Relaxed structures from a DFT study of CH3CH(CH3)NCHC adsorbed on Si-terminated CoSi2(111)

They can include metastable forms and reference structures, such as a clean host or a free molecule. Learned potentials proposed many of the starting structures, and made any amorphous part.

A slab (C5Co36H8NSi72), relaxed in rev-vdW-DF2 with the first 54 atoms held:
122
Lattice="11.3475 0 0 -5.6737 9.8272 0 0 0 27.5" pbc="T T F"
Si 0 2.184 6
Si 3.783 2.184 6
Si 7.565 2.184 6
Si -1.891 5.46 6
Si 1.891 5.46 6
Si 5.674 5.46 6
Si -3.782 8.735 6
Si 0 8.735 6
Si 3.783 8.735 6
Co 1.891 1.092 6.772
Co 5.674 1.092 6.772
Co 9.456 1.092 6.772
Co 0 4.368 6.772
Co 3.783 4.368 6.772
Co 7.565 4.368 6.772
Co -1.891 7.643 6.772
Co 1.891 7.643 6.772
Co 5.674 7.643 6.772
Si 0 0 7.544
Si 3.783 0 7.544
Si 7.565 0 7.544
Si -1.891 3.276 7.544
Si 1.891 3.276 7.544
Si 5.674 3.276 7.544
Si -3.783 6.552 7.544
Si 0 6.552 7.544
Si 3.783 6.552 7.544
Si 1.891 1.092 9.088
Si 5.674 1.092 9.088
Si 9.456 1.092 9.088
Si 0 4.368 9.088
Si 3.783 4.368 9.088
Si 7.565 4.368 9.088
Si -1.891 7.643 9.088
Si 1.891 7.643 9.088
Si 5.674 7.643 9.088
Co 0 0 9.861
Co 3.783 0 9.861
Co 7.565 0 9.861
Co -1.891 3.276 9.861
Co 1.891 3.276 9.861
Co 5.674 3.276 9.861
Co -3.783 6.552 9.861
Co 0 6.552 9.861
Co 3.783 6.552 9.861
Si 0 2.184 10.633
Si 3.783 2.184 10.633
Si 7.565 2.184 10.633
Si -1.891 5.46 10.633
Si 1.891 5.46 10.633
Si 5.674 5.46 10.633
Si -3.782 8.735 10.633
Si 0 8.735 10.633
Si 3.783 8.735 10.633
Si -1.858 3.27 12.191
Si 1.924 3.26 12.19
Si 5.706 3.258 12.193
Si -3.756 6.539 12.179
Si 0.021 6.539 12.194
Si 3.815 6.538 12.191
Si -5.64 9.814 12.192
Si -1.863 9.809 12.187
Si 1.925 9.809 12.193
Co 0.03 2.179 12.939
Co 7.6 2.17 12.926
Co 1.918 5.444 12.933
Co 5.702 5.445 12.946
Co -1.876 5.451 12.944
Co -3.757 8.716 12.947
Co 0.031 8.724 12.936
Co 3.816 8.722 12.948
Co 3.809 2.167 12.951
Si 1.91 1.075 13.694
Si 5.698 1.08 13.7
Si 9.481 1.084 13.708
Si 0.014 4.365 13.706
Si 3.799 4.356 13.704
Si 7.585 4.355 13.712
Si -1.867 7.639 13.723
Si 1.912 7.632 13.704
Si 5.701 7.627 13.712
Si 7.594 2.181 15.232
Si 5.67 5.437 15.245
Si 1.917 5.454 15.242
Si 0.023 2.183 15.253
Si 3.809 2.178 15.273
Si -1.897 5.481 15.258
Si -3.76 8.719 15.252
Si 0.024 8.727 15.257
Si 3.812 8.725 15.26
Co 1.913 1.077 15.977
Co 5.711 1.097 15.997
Co 9.471 1.091 16.015
Co -0.002 4.375 16.008
Co 3.793 4.362 16.016
Co 7.58 4.36 16.024
Co 1.919 7.644 16.011
Co 5.717 7.612 16.02
Co -1.861 7.675 16.078
Si 5.671 9.825 16.645
Si 3.868 0.031 16.745
Si 7.582 0.006 16.681
Si -1.879 3.269 16.678
Si 1.886 3.282 16.669
Si 5.692 3.264 16.669
Si 0.058 6.543 16.654
Si 3.788 6.549 16.688
Si 7.523 6.44 16.854
C -2.716 7.528 17.788
N -2.242 9.713 18.487
C -2.79 8.501 18.761
H 3.812 1.869 18.874
C 3.55 0.977 19.471
H 1.42 1.416 19.48
H -3.342 8.374 19.699
H 5.64 0.517 19.864
C 2.237 1.255 20.2
C 4.709 0.682 20.426
H 2.342 2.162 20.812
H 1.958 0.431 20.873
H -1.174 9.61 21.027
H 4.859 1.529 21.112

A slab (C5Co36H8NSi72), relaxed in rev-vdW-DF2 with the first 54 atoms held:
122
Lattice="11.3475 0 0 -5.6737 9.8272 0 0 0 27.5" pbc="T T F"
Si 0 2.184 6
Si 3.783 2.184 6
Si 7.565 2.184 6
Si -1.891 5.46 6
Si 1.891 5.46 6
Si 5.674 5.46 6
Si -3.782 8.735 6
Si 0 8.735 6
Si 3.783 8.735 6
Co 1.891 1.092 6.772
Co 5.674 1.092 6.772
Co 9.456 1.092 6.772
Co 0 4.368 6.772
Co 3.783 4.368 6.772
Co 7.565 4.368 6.772
Co -1.891 7.643 6.772
Co 1.891 7.643 6.772
Co 5.674 7.643 6.772
Si 0 0 7.544
Si 3.783 0 7.544
Si 7.565 0 7.544
Si -1.891 3.276 7.544
Si 1.891 3.276 7.544
Si 5.674 3.276 7.544
Si -3.783 6.552 7.544
Si 0 6.552 7.544
Si 3.783 6.552 7.544
Si 1.891 1.092 9.088
Si 5.674 1.092 9.088
Si 9.456 1.092 9.088
Si 0 4.368 9.088
Si 3.783 4.368 9.088
Si 7.565 4.368 9.088
Si -1.891 7.643 9.088
Si 1.891 7.643 9.088
Si 5.674 7.643 9.088
Co 0 0 9.861
Co 3.783 0 9.861
Co 7.565 0 9.861
Co -1.891 3.276 9.861
Co 1.891 3.276 9.861
Co 5.674 3.276 9.861
Co -3.783 6.552 9.861
Co 0 6.552 9.861
Co 3.783 6.552 9.861
Si 0 2.184 10.633
Si 3.783 2.184 10.633
Si 7.565 2.184 10.633
Si -1.891 5.46 10.633
Si 1.891 5.46 10.633
Si 5.674 5.46 10.633
Si -3.782 8.735 10.633
Si 0 8.735 10.633
Si 3.783 8.735 10.633
Si -1.86 3.261 12.182
Si 1.93 3.252 12.179
Si 5.7 3.258 12.194
Si 0.032 6.547 12.177
Si 3.818 6.535 12.185
Si -3.767 6.558 12.195
Si -5.63 9.783 12.198
Si -1.861 9.809 12.199
Si 1.924 9.806 12.193
Co 0.044 2.134 12.921
Co 5.692 5.447 12.938
Co -1.881 5.48 12.925
Co 1.933 5.454 12.91
Co 3.811 8.707 12.94
Co 3.807 2.165 12.951
Co 7.593 2.171 12.958
Co -3.738 8.728 12.998
Co 0.026 8.721 12.952
Si 0.02 4.352 13.58
Si 5.69 1.077 13.722
Si 9.485 1.07 13.683
Si 3.797 4.357 13.715
Si 7.585 4.369 13.682
Si 1.912 7.622 13.719
Si 5.7 7.631 13.73
Si 1.92 1.091 13.77
Si -1.853 7.633 13.774
Si 0.023 2.135 15.247
Si 1.884 5.426 15.197
Si -1.895 5.46 15.25
Si 3.821 2.163 15.263
Si 7.566 2.152 15.287
Si 5.662 5.446 15.255
Si -3.707 8.747 15.33
Si 0.03 8.737 15.26
Si 3.792 8.681 15.257
Co -0.078 4.294 15.816
Co 9.466 1.039 15.967
Co 5.685 1.068 16.037
Co 3.755 4.349 16.025
Co 7.555 4.359 15.964
Co 1.883 7.587 16.031
Co 5.719 7.636 16.036
Co 1.916 1.177 16.127
Co -1.771 7.58 16.134
Si 9.443 3.24 16.632
Si 5.67 3.29 16.683
Si -3.756 6.527 16.694
Si 3.801 6.539 16.697
Si -5.665 9.824 16.684
Si -1.891 9.81 16.748
Si 1.92 9.785 16.685
Si 1.826 3.459 16.917
Si 0.153 6.361 16.932
C 0.411 4.577 17.7
N -1.565 3.428 18.43
C -0.454 4.074 18.725
H 8.045 2.414 18.876
C 8.857 2.887 19.457
H 9.963 1.026 19.645
H 7.781 4.766 19.644
H -0.209 4.217 19.787
C 9.544 1.809 20.292
C 8.258 4.016 20.292
H -0.991 2.233 20.902
H -2.321 4.516 20.901
H 8.815 1.345 20.972
H 7.495 3.611 20.973

A slab (C5Co36H8NSi72), relaxed in rev-vdW-DF2 with the first 54 atoms held:
122
Lattice="11.3475 0 0 -5.6737 9.8272 0 0 0 27.5" pbc="T T F"
Si 0 2.184 6
Si 3.783 2.184 6
Si 7.565 2.184 6
Si -1.891 5.46 6
Si 1.891 5.46 6
Si 5.674 5.46 6
Si -3.782 8.735 6
Si 0 8.735 6
Si 3.783 8.735 6
Co 1.891 1.092 6.772
Co 5.674 1.092 6.772
Co 9.456 1.092 6.772
Co 0 4.368 6.772
Co 3.783 4.368 6.772
Co 7.565 4.368 6.772
Co -1.891 7.643 6.772
Co 1.891 7.643 6.772
Co 5.674 7.643 6.772
Si 0 0 7.544
Si 3.783 0 7.544
Si 7.565 0 7.544
Si -1.891 3.276 7.544
Si 1.891 3.276 7.544
Si 5.674 3.276 7.544
Si -3.783 6.552 7.544
Si 0 6.552 7.544
Si 3.783 6.552 7.544
Si 1.891 1.092 9.088
Si 5.674 1.092 9.088
Si 9.456 1.092 9.088
Si 0 4.368 9.088
Si 3.783 4.368 9.088
Si 7.565 4.368 9.088
Si -1.891 7.643 9.088
Si 1.891 7.643 9.088
Si 5.674 7.643 9.088
Co 0 0 9.861
Co 3.783 0 9.861
Co 7.565 0 9.861
Co -1.891 3.276 9.861
Co 1.891 3.276 9.861
Co 5.674 3.276 9.861
Co -3.783 6.552 9.861
Co 0 6.552 9.861
Co 3.783 6.552 9.861
Si 0 2.184 10.633
Si 3.783 2.184 10.633
Si 7.565 2.184 10.633
Si -1.891 5.46 10.633
Si 1.891 5.46 10.633
Si 5.674 5.46 10.633
Si -3.782 8.735 10.633
Si 0 8.735 10.633
Si 3.783 8.735 10.633
Si -1.87 3.26 12.185
Si 1.915 3.258 12.19
Si 5.704 3.263 12.195
Si -3.757 6.536 12.179
Si 0.024 6.528 12.194
Si 3.814 6.527 12.191
Si -5.65 9.809 12.193
Si -1.866 9.807 12.19
Si 1.913 9.806 12.192
Co 0.018 2.171 12.948
Co 3.801 2.168 12.937
Co 7.587 2.162 12.938
Co -1.876 5.446 12.947
Co 1.921 5.439 12.941
Co 5.705 5.451 12.947
Co -3.76 8.718 12.946
Co 0.02 8.714 12.944
Co 3.802 8.713 12.928
Si 1.907 1.082 13.705
Si 5.689 1.079 13.707
Si 9.472 1.078 13.7
Si 7.586 4.348 13.723
Si 0.014 4.36 13.688
Si 3.813 4.356 13.71
Si -1.88 7.628 13.712
Si 1.909 7.627 13.709
Si 5.692 7.632 13.711
Si 3.799 2.163 15.245
Si -3.765 8.748 15.245
Si 3.803 8.711 15.234
Si 0.016 2.162 15.27
Si 7.577 2.166 15.26
Si -1.884 5.446 15.252
Si 1.919 5.44 15.254
Si 5.73 5.453 15.259
Si 0.013 8.714 15.257
Co 1.91 1.084 16.017
Co 5.69 1.064 16.014
Co 9.472 1.057 15.996
Co 0.012 4.356 15.97
Co 3.826 4.364 16.014
Co -1.905 7.622 16.019
Co 1.915 7.631 16.016
Co 5.692 7.63 16.022
Co 7.604 4.324 16.077
Si 0.022 6.553 16.636
Si 5.661 3.224 16.66
Si 9.466 3.187 16.74
Si 1.925 3.278 16.669
Si 3.791 6.544 16.681
Si -1.876 9.82 16.686
Si 1.911 9.809 16.683
Si 5.677 9.815 16.667
Si -3.825 6.643 16.855
C 7.898 5.135 17.789
N -1.788 3.635 18.482
C -2.57 4.709 18.761
H -0.254 2.32 18.869
C -0.898 2.991 19.466
H 0.542 4.62 19.47
H -2.411 5.243 19.704
H 9.018 1.403 19.865
C -0.004 3.995 20.191
C 9.619 2.134 20.424
H 0.73 3.455 20.807
H -0.581 4.65 20.861
H 8.941 2.764 21.019
H 10.281 1.589 21.113

A slab (C5Co36H8NSi72), relaxed in rev-vdW-DF2 with the first 54 atoms held:
122
Lattice="11.3475 0 0 -5.6737 9.8272 0 0 0 27.5" pbc="T T F"
Si 0 2.184 6
Si 3.783 2.184 6
Si 7.565 2.184 6
Si -1.891 5.46 6
Si 1.891 5.46 6
Si 5.674 5.46 6
Si -3.782 8.735 6
Si 0 8.735 6
Si 3.783 8.735 6
Co 1.891 1.092 6.772
Co 5.674 1.092 6.772
Co 9.456 1.092 6.772
Co 0 4.368 6.772
Co 3.783 4.368 6.772
Co 7.565 4.368 6.772
Co -1.891 7.643 6.772
Co 1.891 7.643 6.772
Co 5.674 7.643 6.772
Si 0 0 7.544
Si 3.783 0 7.544
Si 7.565 0 7.544
Si -1.891 3.276 7.544
Si 1.891 3.276 7.544
Si 5.674 3.276 7.544
Si -3.783 6.552 7.544
Si 0 6.552 7.544
Si 3.783 6.552 7.544
Si 1.891 1.092 9.088
Si 5.674 1.092 9.088
Si 9.456 1.092 9.088
Si 0 4.368 9.088
Si 3.783 4.368 9.088
Si 7.565 4.368 9.088
Si -1.891 7.643 9.088
Si 1.891 7.643 9.088
Si 5.674 7.643 9.088
Co 0 0 9.861
Co 3.783 0 9.861
Co 7.565 0 9.861
Co -1.891 3.276 9.861
Co 1.891 3.276 9.861
Co 5.674 3.276 9.861
Co -3.783 6.552 9.861
Co 0 6.552 9.861
Co 3.783 6.552 9.861
Si 0 2.184 10.633
Si 3.783 2.184 10.633
Si 7.565 2.184 10.633
Si -1.891 5.46 10.633
Si 1.891 5.46 10.633
Si 5.674 5.46 10.633
Si -3.782 8.735 10.633
Si 0 8.735 10.633
Si 3.783 8.735 10.633
Si -1.865 3.261 12.179
Si 1.916 3.265 12.185
Si 5.702 3.264 12.193
Si -3.746 6.535 12.19
Si 0.026 6.531 12.195
Si 3.811 6.543 12.192
Si -5.642 9.818 12.194
Si -1.864 9.815 12.189
Si 1.921 9.815 12.19
Co 0.019 2.178 12.947
Co 3.803 2.174 12.947
Co 7.591 2.172 12.946
Co -1.868 5.437 12.947
Co 1.921 5.452 12.939
Co 5.703 5.453 12.928
Co -3.75 8.719 12.94
Co 0.022 8.727 12.937
Co 3.811 8.728 12.944
Si 1.905 1.083 13.688
Si 5.691 1.083 13.705
Si 9.475 1.09 13.712
Si 0.027 4.359 13.723
Si 3.803 4.36 13.7
Si 7.584 4.357 13.711
Si -1.867 7.622 13.71
Si 1.911 7.636 13.707
Si 5.697 7.635 13.709
Si 7.563 2.162 15.245
Si 5.705 5.454 15.234
Si 0.027 8.731 15.245
Si 0.016 2.184 15.252
Si 3.81 2.18 15.27
Si -1.857 5.414 15.259
Si 1.913 5.458 15.26
Si -3.752 8.72 15.254
Si 3.808 8.734 15.257
Co 1.907 1.087 15.97
Co 5.69 1.079 16.017
Co 9.469 1.114 16.019
Co 3.821 4.371 15.995
Co 7.586 4.358 16.022
Co -1.866 7.607 16.014
Co 1.923 7.644 16.014
Co 5.696 7.628 16.015
Co 0.058 4.356 16.078
Si 5.683 9.806 16.636
Si 1.973 3.311 16.737
Si 5.687 3.279 16.666
Si -3.771 6.547 16.681
Si 3.808 6.543 16.683
Si 0.039 6.588 16.659
Si -1.876 9.796 16.668
Si 1.905 9.818 16.686
Si 9.356 3.266 16.855
C -0.496 3.693 17.789
N 1.634 2.998 18.478
C 0.313 3.139 18.758
H 3.537 2.314 18.855
H 1.925 0.491 19.468
C 2.639 2.545 19.457
H -0.071 2.731 19.699
H 3.314 4.575 19.847
C 2.212 1.273 20.187
C 2.981 3.692 20.41
H 3.05 0.897 20.791
H 1.367 1.454 20.868
H 2.103 3.972 21.013
H 3.787 3.388 21.093

A slab (C5Co36H8NSi72), relaxed in rev-vdW-DF2 with the first 54 atoms held:
122
Lattice="11.3475 0 0 -5.6737 9.8272 0 0 0 27.5" pbc="T T F"
Si 0 2.184 6
Si 3.783 2.184 6
Si 7.565 2.184 6
Si -1.891 5.46 6
Si 1.891 5.46 6
Si 5.674 5.46 6
Si -3.782 8.735 6
Si 0 8.735 6
Si 3.783 8.735 6
Co 1.891 1.092 6.772
Co 5.674 1.092 6.772
Co 9.456 1.092 6.772
Co 0 4.368 6.772
Co 3.783 4.368 6.772
Co 7.565 4.368 6.772
Co -1.891 7.643 6.772
Co 1.891 7.643 6.772
Co 5.674 7.643 6.772
Si 0 0 7.544
Si 3.783 0 7.544
Si 7.565 0 7.544
Si -1.891 3.276 7.544
Si 1.891 3.276 7.544
Si 5.674 3.276 7.544
Si -3.783 6.552 7.544
Si 0 6.552 7.544
Si 3.783 6.552 7.544
Si 1.891 1.092 9.088
Si 5.674 1.092 9.088
Si 9.456 1.092 9.088
Si 0 4.368 9.088
Si 3.783 4.368 9.088
Si 7.565 4.368 9.088
Si -1.891 7.643 9.088
Si 1.891 7.643 9.088
Si 5.674 7.643 9.088
Co 0 0 9.861
Co 3.783 0 9.861
Co 7.565 0 9.861
Co -1.891 3.276 9.861
Co 1.891 3.276 9.861
Co 5.674 3.276 9.861
Co -3.783 6.552 9.861
Co 0 6.552 9.861
Co 3.783 6.552 9.861
Si 0 2.184 10.633
Si 3.783 2.184 10.633
Si 7.565 2.184 10.633
Si -1.891 5.46 10.633
Si 1.891 5.46 10.633
Si 5.674 5.46 10.633
Si -3.782 8.735 10.633
Si 0 8.735 10.633
Si 3.783 8.735 10.633
Si -1.865 3.253 12.192
Si 1.919 3.257 12.19
Si 5.699 3.264 12.192
Si -3.755 6.537 12.177
Si 0.027 6.537 12.19
Si 3.821 6.54 12.194
Si -5.644 9.806 12.187
Si -1.867 9.811 12.194
Si 1.916 9.805 12.193
Co 0.026 2.161 12.949
Co 3.804 2.172 12.946
Co 7.585 2.163 12.928
Co -1.869 5.444 12.937
Co 1.918 5.446 12.931
Co 5.709 5.448 12.945
Co -3.756 8.715 12.944
Co 0.021 8.72 12.947
Co 3.805 8.725 12.941
Si 1.91 1.071 13.707
Si 5.692 1.081 13.714
Si 9.477 1.077 13.713
Si 0.026 4.351 13.693
Si 3.81 4.362 13.706
Si 7.587 4.351 13.703
Si -1.876 7.624 13.705
Si 1.916 7.632 13.71
Si 5.693 7.639 13.724
Si 7.581 2.168 15.235
Si -1.845 5.434 15.235
Si 1.912 5.455 15.239
Si 0.012 2.169 15.274
Si 3.795 2.172 15.264
Si 5.72 5.484 15.256
Si -3.765 8.712 15.254
Si 0.015 8.723 15.26
Si 3.81 8.733 15.27
Co 1.887 1.059 16.003
Co 5.694 1.085 16.02
Co 9.466 1.09 16.017
Co 0.031 4.36 15.995
Co 3.825 4.375 16.009
Co 7.584 4.35 16.005
Co -1.889 7.609 16.007
Co 1.906 7.642 16.013
Co 5.684 7.687 16.08
Si 7.574 0 16.686
Si -1.879 3.27 16.653
Si 1.925 3.278 16.652
Si 5.691 3.263 16.673
Si 0.025 6.542 16.682
Si 3.757 6.542 16.661
Si -1.867 9.82 16.65
Si -3.699 6.436 16.818
Si 11.282 0.036 16.876
C 6.516 7.459 17.786
N -5.445 9.557 18.655
H -0.137 2.489 18.829
C 6.501 8.35 18.829
H 9.184 0.934 19.354
H 1.465 2.054 19.479
C 0.384 2.003 19.668
C -0.076 0.562 19.838
H -4.344 8.168 19.789
C 9.775 0.47 20.157
H 3.785 9.249 20.258
H 0.157 2.577 20.578
H 0.488 0.11 20.673
H 9.558 0.996 21.099
